Relaxed point defects in GaNbO4 (C2/m)

Each is one defect in a periodic cell, named by the atoms that it adds and removes. Nearby atoms may have rearranged, and its site needn't be the most stable one. Unless it was free, the lattice is the bulk crystal's, which may come from another functional.

One O vacancy (Ga16Nb16O63), relaxed in r2SCAN:
95
Lattice="2.0207 7.5893 -6.3057 2.0207 -7.5893 -6.3057 -6.4292 0 -18.8876" pbc="T T T"
O -2.419 0 -29.246
O -2.134 -1.905 -27.076
O -2.134 1.906 -27.076
Nb -2.557 0 -26.846
O -2.74 -3.764 -25.057
O -2.804 0 -25.065
O -2.74 3.765 -25.057
O -0.498 0 -23.363
Ga -2.574 -3.823 -23.166
Ga -2.577 0 -23.189
Ga -2.574 3.824 -23.166
O -4.475 -3.756 -22.852
O -2.135 -1.883 -22.914
O -2.135 1.884 -22.914
O -4.475 3.757 -22.852
O -4.484 0 -22.797
O -0.122 -1.874 -21.171
O -0.122 1.875 -21.171
O -2.507 -3.808 -21.126
O -2.496 0 -21.072
O -2.507 3.809 -21.126
Ga -2.036 -5.76 -20.91
Ga -2 -1.914 -20.861
Ga -2 1.914 -20.861
Ga -2.036 5.76 -20.91
O -4.133 -1.861 -20.596
Nb -4.583 0 -20.572
O -4.133 1.862 -20.596
Nb -4.608 -3.819 -20.538
Nb -4.608 3.819 -20.538
O -1.889 -5.605 -18.987
O -1.872 -1.966 -18.981
O -1.872 1.966 -18.981
O -1.889 5.606 -18.987
Ga -4.766 0 -17.607
Nb -2.028 -5.679 -17.206
Nb -2.026 -1.889 -17.189
Nb -2.026 1.89 -17.189
Nb -2.028 5.679 -17.206
O -2.355 0 -17.08
O -2.549 -3.799 -16.955
O -2.549 3.799 -16.955
O -4.147 -1.824 -16.682
O -4.147 1.824 -16.682
O -0.243 -1.942 -16.564
O 2.125 0 -16.628
O -0.243 1.942 -16.564
O -2.163 -1.874 -14.883
O -2.163 1.874 -14.883
O 1.742 -1.9 -14.809
O 1.742 1.9 -14.809
Ga 2.173 0 -14.564
O -4.556 0 -14.535
O 0.11 0 -14.469
O 0.111 -3.799 -14.442
O 0.111 3.799 -14.442
Nb -0.369 -5.699 -14.264
Nb -0.388 -1.901 -14.275
Nb -0.388 1.901 -14.275
Nb -0.369 5.699 -14.264
O 2.333 0 -12.684
O -0.503 -5.714 -12.47
O -0.523 -1.894 -12.483
O -0.523 1.895 -12.483
O -0.503 5.714 -12.47
Nb 2.203 -3.796 -10.888
Nb 2.211 0 -10.886
Nb 2.203 3.796 -10.888
O 1.72 -1.905 -10.709
O 1.72 1.905 -10.709
Ga -0.387 -5.684 -10.58
Ga -0.385 -1.897 -10.595
Ga -0.385 1.897 -10.595
Ga -0.387 5.684 -10.58
O 0.077 0 -10.35
O 0.09 -3.796 -10.344
O -2.273 -1.904 -10.279
O -2.273 1.904 -10.279
O 0.09 3.796 -10.344
O 2.072 -3.808 -8.573
O 2.087 0 -8.626
O 2.072 3.808 -8.573
O -0.272 -1.899 -8.515
O -0.272 1.899 -8.515
Ga 0.182 -3.793 -8.261
Ga 0.206 0 -8.291
Ga 0.182 3.793 -8.261
O -1.882 0 -8.153
O 0.329 -3.778 -6.372
O 0.358 0 -6.381
O 0.329 3.778 -6.372
Nb 0.175 0 -4.607
O -0.303 -1.882 -4.38
O -0.303 1.883 -4.38
O 0.077 0 -2.141
